Relaxed structures from a DFT study of an adlayer of NH3 on Si-terminated NiSi2(111)

They can include metastable forms and reference structures, such as a clean host or a free molecule. Learned potentials proposed many of the starting structures, and made any amorphous part.

A slab (H15N5Ni36Si72), relaxed in rev-vdW-DF2 with the first 54 atoms held:
128
Lattice="11.5344 0 0 -5.7672 9.9891 0 0 0 27.5" pbc="T T F"
Si 0 2.22 6
Si 3.845 2.22 6
Si 7.69 2.22 6
Si -1.922 5.55 6
Si 1.922 5.55 6
Si 5.767 5.55 6
Si -3.845 8.879 6
Si 0 8.879 6
Si 3.845 8.879 6
Ni 1.922 1.11 6.785
Ni 5.767 1.11 6.785
Ni 9.612 1.11 6.785
Ni 0 4.44 6.785
Ni 3.845 4.44 6.785
Ni 7.69 4.44 6.785
Ni -1.922 7.769 6.785
Ni 1.922 7.769 6.785
Ni 5.767 7.769 6.785
Si 0 0 7.57
Si 3.845 0 7.57
Si 7.69 0 7.57
Si -1.922 3.33 7.57
Si 1.922 3.33 7.57
Si 5.767 3.33 7.57
Si -3.845 6.659 7.57
Si 0 6.659 7.57
Si 3.845 6.659 7.57
Si 1.922 1.11 9.139
Si 5.767 1.11 9.139
Si 9.612 1.11 9.139
Si 0 4.44 9.139
Si 3.845 4.44 9.139
Si 7.69 4.44 9.139
Si -1.922 7.769 9.139
Si 1.922 7.769 9.139
Si 5.767 7.769 9.139
Ni 0 0 9.924
Ni 3.845 0 9.924
Ni 7.69 0 9.924
Ni -1.922 3.33 9.924
Ni 1.922 3.33 9.924
Ni 5.767 3.33 9.924
Ni -3.845 6.659 9.924
Ni 0 6.659 9.924
Ni 3.845 6.659 9.924
Si 0 2.22 10.709
Si 3.845 2.22 10.709
Si 7.69 2.22 10.709
Si -1.922 5.55 10.709
Si 1.922 5.55 10.709
Si 5.767 5.55 10.709
Si -3.845 8.879 10.709
Si 0 8.879 10.709
Si 3.845 8.879 10.709
Si -1.891 3.315 12.277
Si 1.956 3.297 12.279
Si 5.804 3.325 12.277
Si 0.033 6.629 12.277
Si 3.876 6.632 12.277
Si -3.809 6.656 12.28
Si -5.745 9.971 12.275
Si -1.88 9.973 12.274
Si 1.951 9.964 12.279
Ni 7.721 2.2 13.039
Ni -3.809 8.889 13.036
Ni 0.026 2.197 13.065
Ni 3.896 2.201 13.06
Ni -1.89 5.534 13.066
Ni 1.957 5.506 13.055
Ni 5.81 5.549 13.07
Ni 0.034 8.841 13.065
Ni 3.873 8.845 13.063
Si 5.815 1.074 13.838
Si 9.639 1.079 13.83
Si 0.032 4.419 13.839
Si 3.893 4.422 13.829
Si 7.727 4.414 13.825
Si 1.957 7.724 13.807
Si -1.901 7.751 13.843
Si 1.966 1.11 13.871
Si 5.818 7.764 13.856
Si 0.004 2.189 15.449
Si 3.953 2.198 15.444
Si 7.738 2.218 15.42
Si 1.976 5.504 15.448
Si 3.896 8.795 15.45
Si -3.794 8.887 15.405
Si -1.852 5.509 15.462
Si 5.81 5.526 15.466
Si 0.041 8.789 15.453
Ni 5.843 1.037 16.143
Ni 9.64 1.044 16.127
Ni 0.041 4.394 16.142
Ni 3.922 4.401 16.124
Ni 7.744 4.401 16.116
Ni 1.969 7.694 16.09
Ni 1.986 1.119 16.192
Ni -1.911 7.746 16.151
Ni 5.851 7.771 16.174
Si 1.983 3.328 16.839
Si -3.796 6.623 16.832
Si 1.98 9.929 16.802
Si -1.876 9.96 16.848
Si -5.702 9.979 16.865
Si -1.877 3.275 16.96
Si 5.827 3.27 16.962
Si 0.028 6.635 16.988
Si 3.918 6.635 16.981
H 2.218 4.991 18.686
N 2.064 9.299 18.745
N 2.049 3.97 18.762
N 7.677 6.112 18.785
H 2.901 8.689 18.807
N -0.163 0.384 18.9
H 10.792 1.242 18.932
H 6.861 5.487 18.897
H 1.262 8.66 18.896
N -1.584 9.961 18.888
H -3.012 5.554 18.985
H 4.749 0.804 19.122
H -1.068 9.099 19.127
H 0.747 0.564 19.348
H 2.839 3.561 19.28
H 1.161 3.819 19.259
H -3.928 6.902 19.442
H 5.125 9.611 19.402
H -2.465 9.976 19.423
H 7.856 0.05 19.46

A slab (H15N5Ni36Si72), relaxed in rev-vdW-DF2 with the first 54 atoms held:
128
Lattice="11.5344 0 0 -5.7672 9.9891 0 0 0 27.5" pbc="T T F"
Si 0 2.22 6
Si 3.845 2.22 6
Si 7.69 2.22 6
Si -1.922 5.55 6
Si 1.922 5.55 6
Si 5.767 5.55 6
Si -3.845 8.879 6
Si 0 8.879 6
Si 3.845 8.879 6
Ni 1.922 1.11 6.785
Ni 5.767 1.11 6.785
Ni 9.612 1.11 6.785
Ni 0 4.44 6.785
Ni 3.845 4.44 6.785
Ni 7.69 4.44 6.785
Ni -1.922 7.769 6.785
Ni 1.922 7.769 6.785
Ni 5.767 7.769 6.785
Si 0 0 7.57
Si 3.845 0 7.57
Si 7.69 0 7.57
Si -1.922 3.33 7.57
Si 1.922 3.33 7.57
Si 5.767 3.33 7.57
Si -3.845 6.659 7.57
Si 0 6.659 7.57
Si 3.845 6.659 7.57
Si 1.922 1.11 9.139
Si 5.767 1.11 9.139
Si 9.612 1.11 9.139
Si 0 4.44 9.139
Si 3.845 4.44 9.139
Si 7.69 4.44 9.139
Si -1.922 7.769 9.139
Si 1.922 7.769 9.139
Si 5.767 7.769 9.139
Ni 0 0 9.924
Ni 3.845 0 9.924
Ni 7.69 0 9.924
Ni -1.922 3.33 9.924
Ni 1.922 3.33 9.924
Ni 5.767 3.33 9.924
Ni -3.845 6.659 9.924
Ni 0 6.659 9.924
Ni 3.845 6.659 9.924
Si 0 2.22 10.709
Si 3.845 2.22 10.709
Si 7.69 2.22 10.709
Si -1.922 5.55 10.709
Si 1.922 5.55 10.709
Si 5.767 5.55 10.709
Si -3.845 8.879 10.709
Si 0 8.879 10.709
Si 3.845 8.879 10.709
Si -1.883 3.314 12.277
Si 1.955 3.314 12.277
Si 5.807 3.307 12.279
Si -3.819 6.643 12.275
Si 0.017 6.65 12.282
Si 3.875 6.639 12.276
Si -5.724 9.964 12.277
Si -1.895 9.975 12.275
Si 1.956 9.963 12.277
Ni 7.743 2.189 13.041
Ni 0.044 2.19 13.052
Ni 3.88 2.207 13.057
Ni -1.904 5.537 13.064
Ni 1.944 5.537 13.05
Ni 5.796 5.526 13.058
Ni -3.801 8.854 13.082
Ni 0.02 8.87 13.064
Ni 3.893 8.856 13.052
Si 1.97 1.085 13.836
Si 5.805 1.103 13.834
Si 0.027 4.416 13.814
Si 3.869 4.426 13.819
Si 7.715 4.41 13.835
Si 5.813 7.74 13.835
Si 1.957 7.758 13.814
Si 9.666 1.079 13.876
Si -1.881 7.746 13.874
Si 0.092 2.205 15.431
Si 3.869 2.199 15.45
Si 7.764 2.176 15.415
Si 1.968 5.524 15.439
Si 3.904 8.807 15.43
Si -1.933 5.527 15.453
Si 5.798 5.538 15.45
Si -3.756 8.828 15.481
Si 0.015 8.9 15.453
Ni 1.987 1.077 16.137
Ni 5.829 1.125 16.139
Ni 0.013 4.411 16.099
Ni 3.861 4.431 16.104
Ni 7.709 4.378 16.139
Ni 5.829 7.73 16.137
Ni 1.954 7.773 16.099
Ni 9.693 1.063 16.205
Ni -1.848 7.727 16.211
Si -1.876 3.292 16.842
Si 5.79 3.317 16.833
Si 0.081 6.613 16.81
Si -5.692 9.945 16.826
Si 1.978 9.968 16.842
Si 1.942 3.303 16.97
Si -3.795 6.594 16.986
Si 3.879 6.656 16.969
Si -1.841 9.979 16.986
N 5.268 3.622 18.777
N 0.585 6.326 18.789
H -4.336 9.165 18.775
N -5.235 9.678 18.77
H 4.329 3.205 18.892
N -1.987 3.678 18.857
H 5.159 4.645 18.888
H -2.28 4.667 18.939
H 0.695 5.303 18.897
H 1.525 6.747 18.894
H 0.572 9.639 18.932
N 1.575 9.883 18.856
H 5.592 9.102 19.247
H 0.665 0.587 19.255
H 7.477 0.813 19.304
H 8.826 3.097 19.312
H -1.083 3.526 19.329
H 2.158 9.182 19.341
H 5.91 3.255 19.497
H -0.066 6.702 19.493

A slab (H18N6Ni36Si72), relaxed in rev-vdW-DF2 with the first 54 atoms held:
132
Lattice="11.5344 0 0 -5.7672 9.9891 0 0 0 27.5" pbc="T T F"
Si 0 2.22 6
Si 3.845 2.22 6
Si 7.69 2.22 6
Si -1.922 5.55 6
Si 1.922 5.55 6
Si 5.767 5.55 6
Si -3.845 8.879 6
Si 0 8.879 6
Si 3.845 8.879 6
Ni 1.922 1.11 6.785
Ni 5.767 1.11 6.785
Ni 9.612 1.11 6.785
Ni 0 4.44 6.785
Ni 3.845 4.44 6.785
Ni 7.69 4.44 6.785
Ni -1.922 7.769 6.785
Ni 1.922 7.769 6.785
Ni 5.767 7.769 6.785
Si 0 0 7.57
Si 3.845 0 7.57
Si 7.69 0 7.57
Si -1.922 3.33 7.57
Si 1.922 3.33 7.57
Si 5.767 3.33 7.57
Si -3.845 6.659 7.57
Si 0 6.659 7.57
Si 3.845 6.659 7.57
Si 1.922 1.11 9.139
Si 5.767 1.11 9.139
Si 9.612 1.11 9.139
Si 0 4.44 9.139
Si 3.845 4.44 9.139
Si 7.69 4.44 9.139
Si -1.922 7.769 9.139
Si 1.922 7.769 9.139
Si 5.767 7.769 9.139
Ni 0 0 9.924
Ni 3.845 0 9.924
Ni 7.69 0 9.924
Ni -1.922 3.33 9.924
Ni 1.922 3.33 9.924
Ni 5.767 3.33 9.924
Ni -3.845 6.659 9.924
Ni 0 6.659 9.924
Ni 3.845 6.659 9.924
Si 0 2.22 10.709
Si 3.845 2.22 10.709
Si 7.69 2.22 10.709
Si -1.922 5.55 10.709
Si 1.922 5.55 10.709
Si 5.767 5.55 10.709
Si -3.845 8.879 10.709
Si 0 8.879 10.709
Si 3.845 8.879 10.709
Si -1.89 3.311 12.28
Si 1.955 3.311 12.28
Si 5.8 3.311 12.28
Si -3.812 6.641 12.279
Si 0.033 6.64 12.28
Si 3.878 6.64 12.28
Si -5.735 9.97 12.28
Si -1.89 9.97 12.28
Si 1.955 9.97 12.279
Ni 0.034 2.2 13.058
Ni 3.88 2.199 13.057
Ni 7.725 2.199 13.057
Ni -1.887 5.529 13.057
Ni 1.958 5.529 13.057
Ni 5.802 5.53 13.058
Ni -3.809 8.859 13.057
Ni 0.034 8.859 13.058
Ni 3.88 8.858 13.057
Si 1.96 1.088 13.829
Si 5.805 1.088 13.829
Si 9.65 1.087 13.829
Si 0.038 4.418 13.829
Si 3.883 4.417 13.829
Si 7.727 4.418 13.829
Si -1.885 7.747 13.829
Si 1.96 7.747 13.829
Si 5.805 7.748 13.829
Si 3.898 2.146 15.443
Si 0.014 2.212 15.444
Si 7.78 2.21 15.443
Si -1.87 5.476 15.443
Si 2.012 5.54 15.443
Si 5.781 5.541 15.444
Si 3.898 8.806 15.443
Si -3.755 8.87 15.443
Si 0.014 8.87 15.444
Ni 1.966 1.085 16.136
Ni 5.833 1.085 16.135
Ni 9.666 1.065 16.135
Ni 0.065 4.415 16.135
Ni 3.899 4.395 16.135
Ni 7.733 4.414 16.136
Ni -1.869 7.725 16.135
Ni 1.966 7.744 16.137
Ni 5.832 7.745 16.135
Si 1.977 3.298 16.804
Si 5.823 3.298 16.804
Si -3.79 6.627 16.804
Si 0.055 6.628 16.804
Si -5.712 9.958 16.804
Si 1.978 9.957 16.803
Si -1.866 3.297 17.025
Si 3.901 6.627 17.025
Si -1.866 9.956 17.025
N 1.956 3.314 18.844
N 5.799 3.303 18.844
N -3.811 6.633 18.844
N 0.032 6.642 18.844
N -5.725 9.967 18.844
N 1.964 9.968 18.844
H -0.39 0.854 19.18
H 8.157 0.856 19.185
H 2.494 2.51 19.206
H 5.251 2.496 19.183
H 6.765 3.239 19.204
H 0.979 3.252 19.176
H 2.38 4.192 19.185
H 5.365 4.179 19.18
H -3.273 5.826 19.2
H -0.516 5.837 19.189
H 0.998 6.58 19.205
H 6.747 6.569 19.176
H -3.387 7.509 19.192
H -0.403 7.52 19.174
H 2.504 9.163 19.2
H 5.263 9.161 19.189
H -4.756 9.903 19.198
H 0.99 9.905 19.181

A slab (H18N6Ni36Si72), relaxed in rev-vdW-DF2 with the first 54 atoms held:
132
Lattice="11.5344 0 0 -5.7672 9.9891 0 0 0 27.5" pbc="T T F"
Si 0 2.22 6
Si 3.845 2.22 6
Si 7.69 2.22 6
Si -1.922 5.55 6
Si 1.922 5.55 6
Si 5.767 5.55 6
Si -3.845 8.879 6
Si 0 8.879 6
Si 3.845 8.879 6
Ni 1.922 1.11 6.785
Ni 5.767 1.11 6.785
Ni 9.612 1.11 6.785
Ni 0 4.44 6.785
Ni 3.845 4.44 6.785
Ni 7.69 4.44 6.785
Ni -1.922 7.769 6.785
Ni 1.922 7.769 6.785
Ni 5.767 7.769 6.785
Si 0 0 7.57
Si 3.845 0 7.57
Si 7.69 0 7.57
Si -1.922 3.33 7.57
Si 1.922 3.33 7.57
Si 5.767 3.33 7.57
Si -3.845 6.659 7.57
Si 0 6.659 7.57
Si 3.845 6.659 7.57
Si 1.922 1.11 9.139
Si 5.767 1.11 9.139
Si 9.612 1.11 9.139
Si 0 4.44 9.139
Si 3.845 4.44 9.139
Si 7.69 4.44 9.139
Si -1.922 7.769 9.139
Si 1.922 7.769 9.139
Si 5.767 7.769 9.139
Ni 0 0 9.924
Ni 3.845 0 9.924
Ni 7.69 0 9.924
Ni -1.922 3.33 9.924
Ni 1.922 3.33 9.924
Ni 5.767 3.33 9.924
Ni -3.845 6.659 9.924
Ni 0 6.659 9.924
Ni 3.845 6.659 9.924
Si 0 2.22 10.709
Si 3.845 2.22 10.709
Si 7.69 2.22 10.709
Si -1.922 5.55 10.709
Si 1.922 5.55 10.709
Si 5.767 5.55 10.709
Si -3.845 8.879 10.709
Si 0 8.879 10.709
Si 3.845 8.879 10.709
Si -1.895 3.304 12.281
Si 1.966 3.302 12.279
Si 5.803 3.321 12.278
Si -3.803 6.646 12.28
Si 0.038 6.633 12.276
Si 3.877 6.643 12.28
Si -5.738 9.965 12.279
Si -1.895 9.974 12.274
Si 1.939 9.972 12.283
Ni 0.04 2.196 13.038
Ni -1.876 5.521 13.044
Ni 0.012 8.852 13.042
Ni 3.899 2.199 13.073
Ni 7.71 2.2 13.07
Ni 1.965 5.514 13.063
Ni 5.811 5.546 13.053
Ni -3.812 8.864 13.07
Ni 3.867 8.864 13.055
Si 1.968 1.096 13.833
Si 9.649 1.091 13.822
Si 3.902 4.423 13.814
Si 7.724 4.425 13.833
Si 1.947 7.745 13.805
Si 5.792 7.76 13.829
Si 5.808 1.07 13.879
Si 0.047 4.407 13.865
Si -1.898 7.738 13.87
Si 0.051 2.149 15.411
Si -1.861 5.507 15.417
Si 0.027 8.826 15.421
Si 3.952 2.207 15.47
Si 7.703 2.216 15.465
Si 2.009 5.528 15.452
Si 5.811 5.541 15.453
Si 3.893 8.849 15.451
Si -3.83 8.88 15.463
Ni 1.999 1.111 16.134
Ni 9.654 1.101 16.112
Ni 3.93 4.418 16.101
Ni 7.75 4.431 16.133
Ni 1.939 7.738 16.086
Ni 5.8 7.772 16.122
Ni 5.834 1.034 16.218
Ni 0.067 4.394 16.185
Ni -1.9 7.719 16.199
Si -1.866 3.3 16.844
Si 1.989 3.306 16.837
Si -3.821 6.623 16.867
Si 0.043 6.617 16.862
Si -1.877 9.938 16.858
Si 2.007 9.928 16.86
Si 0.061 0.001 16.993
Si 5.839 3.3 17.007
Si 3.864 6.638 16.993
H 3.546 3.167 18.847
N 2.596 3.576 18.778
H 6.253 5.97 18.826
N 7.042 6.639 18.808
N 2.664 9.619 18.823
N 3.527 0.012 18.891
H 9.354 0.098 18.878
N 9.297 3.23 18.862
H 2.739 4.595 18.901
N 0.38 6.719 18.902
H 2.841 8.599 18.893
H 2.508 0.172 18.977
H 8.308 2.944 18.972
H 1.393 6.548 19.042
H 6.651 7.578 18.995
H 4.045 0.781 19.341
H 9.92 2.564 19.346
H -2.129 4.163 19.29
H 0.165 7.666 19.252
H -1.991 9.112 19.35
H -0.17 6.036 19.448
H 1.976 3.204 19.513
H 7.728 6.379 19.533
H 2.053 9.93 19.591

A slab (H18N6Ni36Si72), relaxed in rev-vdW-DF2 with the first 54 atoms held:
132
Lattice="11.5344 0 0 -5.7672 9.9891 0 0 0 27.5" pbc="T T F"
Si 0 2.22 6
Si 3.845 2.22 6
Si 7.69 2.22 6
Si -1.922 5.55 6
Si 1.922 5.55 6
Si 5.767 5.55 6
Si -3.845 8.879 6
Si 0 8.879 6
Si 3.845 8.879 6
Ni 1.922 1.11 6.785
Ni 5.767 1.11 6.785
Ni 9.612 1.11 6.785
Ni 0 4.44 6.785
Ni 3.845 4.44 6.785
Ni 7.69 4.44 6.785
Ni -1.922 7.769 6.785
Ni 1.922 7.769 6.785
Ni 5.767 7.769 6.785
Si 0 0 7.57
Si 3.845 0 7.57
Si 7.69 0 7.57
Si -1.922 3.33 7.57
Si 1.922 3.33 7.57
Si 5.767 3.33 7.57
Si -3.845 6.659 7.57
Si 0 6.659 7.57
Si 3.845 6.659 7.57
Si 1.922 1.11 9.139
Si 5.767 1.11 9.139
Si 9.612 1.11 9.139
Si 0 4.44 9.139
Si 3.845 4.44 9.139
Si 7.69 4.44 9.139
Si -1.922 7.769 9.139
Si 1.922 7.769 9.139
Si 5.767 7.769 9.139
Ni 0 0 9.924
Ni 3.845 0 9.924
Ni 7.69 0 9.924
Ni -1.922 3.33 9.924
Ni 1.922 3.33 9.924
Ni 5.767 3.33 9.924
Ni -3.845 6.659 9.924
Ni 0 6.659 9.924
Ni 3.845 6.659 9.924
Si 0 2.22 10.709
Si 3.845 2.22 10.709
Si 7.69 2.22 10.709
Si -1.922 5.55 10.709
Si 1.922 5.55 10.709
Si 5.767 5.55 10.709
Si -3.845 8.879 10.709
Si 0 8.879 10.709
Si 3.845 8.879 10.709
Si -1.902 3.301 12.281
Si 1.961 3.305 12.28
Si 5.797 3.321 12.278
Si -3.812 6.643 12.28
Si 0.027 6.633 12.276
Si 3.869 6.645 12.279
Si -5.731 9.966 12.28
Si -1.875 9.974 12.282
Si 1.96 9.972 12.275
Ni 0.031 2.198 13.037
Ni 1.947 5.523 13.044
Ni 0.056 8.853 13.043
Ni 3.895 2.203 13.071
Ni 7.704 2.196 13.073
Ni -1.896 5.514 13.062
Ni 5.794 5.546 13.055
Ni -3.798 8.864 13.054
Ni 3.882 8.862 13.07
Si 1.961 1.092 13.822
Si 9.641 1.096 13.832
Si 3.886 4.426 13.835
Si 7.706 4.42 13.813
Si -1.874 7.744 13.806
Si 5.816 7.759 13.829
Si 5.799 1.07 13.881
Si 0.031 4.41 13.864
Si 1.974 7.739 13.87
Si 0.056 2.151 15.412
Si 1.967 5.509 15.414
Si 0.077 8.826 15.422
Si 3.937 2.213 15.465
Si 7.685 2.206 15.472
Si -1.907 5.53 15.452
Si 5.827 5.54 15.454
Si -3.787 8.851 15.452
Si 3.935 8.879 15.463
Ni 1.99 1.103 16.112
Ni 9.644 1.113 16.132
Ni 3.892 4.429 16.135
Ni 7.71 4.417 16.1
Ni -1.832 7.739 16.088
Ni 5.843 7.771 16.122
Ni 5.807 1.032 16.22
Ni 0.042 4.398 16.183
Ni 2.01 7.719 16.198
Si -1.877 3.307 16.835
Si 1.977 3.302 16.843
Si 0.069 6.619 16.861
Si 3.93 6.622 16.868
Si -1.899 9.927 16.869
Si 1.987 9.938 16.858
Si 0.049 0.002 16.991
Si 5.804 3.299 17.01
Si -3.757 6.636 16.992
H 8.097 3.182 18.846
N 9.049 3.585 18.774
H 5.397 6.003 18.833
N 4.593 6.654 18.811
N -2.585 9.616 18.83
N 8.111 0.03 18.89
H 2.258 0.092 18.87
N 2.306 3.224 18.867
H -2.622 4.605 18.894
N -0.262 6.756 18.896
H -2.76 8.596 18.898
H 9.13 0.196 18.98
H 3.292 2.936 18.997
H 4.963 7.6 18.998
H -1.269 6.564 19.054
H -0.068 7.719 19.213
H 7.587 0.803 19.327
H 1.672 2.556 19.332
H 2.188 4.155 19.297
H 2.096 9.136 19.359
H 9.668 3.212 19.509
H 0.311 6.105 19.458
H 3.911 6.379 19.533
H -1.986 9.928 19.607

A slab (H18N6Ni36Si72), relaxed in rev-vdW-DF2 with the first 54 atoms held:
132
Lattice="11.5344 0 0 -5.7672 9.9891 0 0 0 27.5" pbc="T T F"
Si 0 2.22 6
Si 3.845 2.22 6
Si 7.69 2.22 6
Si -1.922 5.55 6
Si 1.922 5.55 6
Si 5.767 5.55 6
Si -3.845 8.879 6
Si 0 8.879 6
Si 3.845 8.879 6
Ni 1.922 1.11 6.785
Ni 5.767 1.11 6.785
Ni 9.612 1.11 6.785
Ni 0 4.44 6.785
Ni 3.845 4.44 6.785
Ni 7.69 4.44 6.785
Ni -1.922 7.769 6.785
Ni 1.922 7.769 6.785
Ni 5.767 7.769 6.785
Si 0 0 7.57
Si 3.845 0 7.57
Si 7.69 0 7.57
Si -1.922 3.33 7.57
Si 1.922 3.33 7.57
Si 5.767 3.33 7.57
Si -3.845 6.659 7.57
Si 0 6.659 7.57
Si 3.845 6.659 7.57
Si 1.922 1.11 9.139
Si 5.767 1.11 9.139
Si 9.612 1.11 9.139
Si 0 4.44 9.139
Si 3.845 4.44 9.139
Si 7.69 4.44 9.139
Si -1.922 7.769 9.139
Si 1.922 7.769 9.139
Si 5.767 7.769 9.139
Ni 0 0 9.924
Ni 3.845 0 9.924
Ni 7.69 0 9.924
Ni -1.922 3.33 9.924
Ni 1.922 3.33 9.924
Ni 5.767 3.33 9.924
Ni -3.845 6.659 9.924
Ni 0 6.659 9.924
Ni 3.845 6.659 9.924
Si 0 2.22 10.709
Si 3.845 2.22 10.709
Si 7.69 2.22 10.709
Si -1.922 5.55 10.709
Si 1.922 5.55 10.709
Si 5.767 5.55 10.709
Si -3.845 8.879 10.709
Si 0 8.879 10.709
Si 3.845 8.879 10.709
Si -1.891 3.312 12.273
Si 1.957 3.314 12.271
Si 5.802 3.312 12.273
Si -3.816 6.646 12.281
Si 0.029 6.638 12.281
Si 3.877 6.64 12.281
Si -5.737 9.984 12.283
Si -1.893 9.98 12.284
Si 1.953 9.973 12.284
Ni -1.895 5.521 13.046
Ni 1.955 5.52 13.047
Ni 5.801 5.521 13.048
Ni 0.037 2.223 13.072
Ni 3.883 2.217 13.067
Ni 7.727 2.206 13.064
Ni -3.816 8.87 13.053
Ni 0.028 8.86 13.051
Ni 3.881 8.862 13.051
Si 1.96 1.098 13.818
Si 5.804 1.088 13.812
Si 9.653 1.091 13.81
Si -1.893 7.751 13.827
Si 1.957 7.751 13.819
Si 5.803 7.751 13.836
Si 0.034 4.432 13.894
Si 3.88 4.426 13.892
Si 7.726 4.416 13.882
Si -1.877 5.539 15.42
Si 1.971 5.539 15.425
Si 5.82 5.537 15.421
Si 0.058 2.188 15.47
Si 3.915 2.183 15.462
Si 7.75 2.166 15.46
Si -3.799 8.895 15.455
Si 0.046 8.865 15.457
Si 3.898 8.871 15.456
Ni 1.989 1.11 16.102
Ni 5.829 1.079 16.091
Ni 9.681 1.084 16.087
Ni -1.887 7.738 16.114
Ni 1.975 7.732 16.098
Ni 5.825 7.741 16.131
Ni 0.044 4.445 16.233
Ni 3.902 4.436 16.229
Ni 7.74 4.411 16.212
Si -1.871 3.31 16.872
Si 1.978 3.327 16.861
Si 5.821 3.307 16.874
Si -3.793 6.647 16.855
Si 0.05 6.69 16.915
Si 3.902 6.673 16.888
Si -5.699 9.97 17.003
Si -1.875 9.97 16.99
Si 1.987 9.97 16.999
H 1.207 1.929 18.802
H 4.913 1.932 18.785
H 8.807 1.94 18.818
N 5.702 2.609 18.8
N 9.603 2.607 18.796
N 1.784 2.796 18.831
H 3.364 8.248 18.795
H -1.095 2.012 18.936
N -3.776 6.962 18.88
N 3.764 7.291 18.864
N 0.033 7.537 18.869
H -0.838 8.094 18.928
H 0.819 8.216 18.872
H 6.538 2.027 18.983
H -3.836 7.985 19.022
H 2.688 2.537 19.25
H 6.957 6.508 19.343
H -2.908 6.61 19.31
H 4.675 7.353 19.342
H 1.332 3.523 19.402
H 3.125 6.705 19.42
H 5.579 3.313 19.543
H 9.519 3.307 19.548
H 0.111 6.902 19.676

A slab (H27N9Ni36Si72), relaxed in rev-vdW-DF2 with the first 54 atoms held:
144
Lattice="11.5344 0 0 -5.7672 9.9891 0 0 0 27.5" pbc="T T F"
Si 0 2.22 6
Si 3.845 2.22 6
Si 7.69 2.22 6
Si -1.922 5.55 6
Si 1.922 5.55 6
Si 5.767 5.55 6
Si -3.845 8.879 6
Si 0 8.879 6
Si 3.845 8.879 6
Ni 1.922 1.11 6.785
Ni 5.767 1.11 6.785
Ni 9.612 1.11 6.785
Ni 0 4.44 6.785
Ni 3.845 4.44 6.785
Ni 7.69 4.44 6.785
Ni -1.922 7.769 6.785
Ni 1.922 7.769 6.785
Ni 5.767 7.769 6.785
Si 0 0 7.57
Si 3.845 0 7.57
Si 7.69 0 7.57
Si -1.922 3.33 7.57
Si 1.922 3.33 7.57
Si 5.767 3.33 7.57
Si -3.845 6.659 7.57
Si 0 6.659 7.57
Si 3.845 6.659 7.57
Si 1.922 1.11 9.139
Si 5.767 1.11 9.139
Si 9.612 1.11 9.139
Si 0 4.44 9.139
Si 3.845 4.44 9.139
Si 7.69 4.44 9.139
Si -1.922 7.769 9.139
Si 1.922 7.769 9.139
Si 5.767 7.769 9.139
Ni 0 0 9.924
Ni 3.845 0 9.924
Ni 7.69 0 9.924
Ni -1.922 3.33 9.924
Ni 1.922 3.33 9.924
Ni 5.767 3.33 9.924
Ni -3.845 6.659 9.924
Ni 0 6.659 9.924
Ni 3.845 6.659 9.924
Si 0 2.22 10.709
Si 3.845 2.22 10.709
Si 7.69 2.22 10.709
Si -1.922 5.55 10.709
Si 1.922 5.55 10.709
Si 5.767 5.55 10.709
Si -3.845 8.879 10.709
Si 0 8.879 10.709
Si 3.845 8.879 10.709
Si -1.889 3.309 12.272
Si 1.955 3.319 12.273
Si 5.8 3.314 12.273
Si -3.811 6.636 12.275
Si 0.034 6.636 12.275
Si 3.878 6.637 12.276
Si -5.734 9.971 12.28
Si -1.89 9.972 12.279
Si 1.954 9.968 12.28
Ni 0.039 2.208 13.058
Ni 3.878 2.209 13.052
Ni 7.722 2.202 13.057
Ni -1.885 5.521 13.06
Ni 1.957 5.532 13.073
Ni 5.804 5.527 13.067
Ni -3.81 8.853 13.056
Ni 0.034 8.852 13.058
Ni 3.88 8.852 13.055
Si 1.963 1.087 13.837
Si 5.8 1.085 13.837
Si 9.652 1.086 13.833
Si 3.881 4.418 13.847
Si 7.729 4.414 13.846
Si -1.884 7.737 13.822
Si 1.96 7.749 13.845
Si 5.805 7.744 13.837
Si 0.04 4.419 13.853
Si 0.061 2.221 15.442
Si 3.892 2.221 15.438
Si 7.739 2.202 15.441
Si -1.863 5.506 15.446
Si -3.782 8.827 15.444
Si 3.906 8.828 15.445
Si 1.973 5.531 15.466
Si 5.822 5.513 15.451
Si 0.054 8.828 15.452
Ni 1.98 1.07 16.132
Ni 5.808 1.067 16.13
Ni 9.675 1.071 16.123
Ni -1.866 7.728 16.118
Ni 5.831 7.743 16.147
Ni 0.059 4.423 16.166
Ni 3.893 4.418 16.153
Ni 7.745 4.399 16.155
Ni 1.985 7.765 16.156
Si -5.707 9.965 16.838
Si 7.75 0.005 16.865
Si -1.862 3.278 16.899
Si 1.969 3.281 16.93
Si 5.816 3.283 16.899
Si -3.783 6.621 16.883
Si 3.904 6.633 16.897
Si 0.063 6.654 16.926
Si -1.877 9.955 16.85
N 0.064 0.018 18.824
N 7.692 0.041 18.824
N -1.895 9.711 18.79
H -1.121 9.08 19.042
H 0.188 1.002 19.101
H 7.531 3.286 19.132
H -2.751 9.225 19.122
H 1.028 9.625 19.123
H 7.749 1.021 19.226
H -4.944 9.425 19.247
H 4.939 9.655 19.21
H 3.96 0.645 19.305
H 4.718 2.822 19.331
H 3.918 7.397 19.26
H 2.67 9.445 19.256
H 3.102 2.767 19.404
H -0.863 3.246 19.355
H -0.918 6.615 19.432
H 7.098 7.246 19.447
N 3.946 2.404 19.874
N 7.749 2.756 19.99
N -4.008 7.869 20.15
N 3.744 7.952 20.124
H 0.426 3.706 20.247
N -0.543 3.384 20.33
H 8.603 3.176 20.372
N -1.221 6.577 20.42
H -3.079 7.443 20.351
H 2.9 7.541 20.538
H -1.263 5.571 20.635
H 6.996 2.955 20.654
H -0.521 2.469 20.789
H 3.972 2.809 20.814
H 4.506 7.733 20.773
H -0.436 6.942 20.968
H 6.983 7.785 21.015
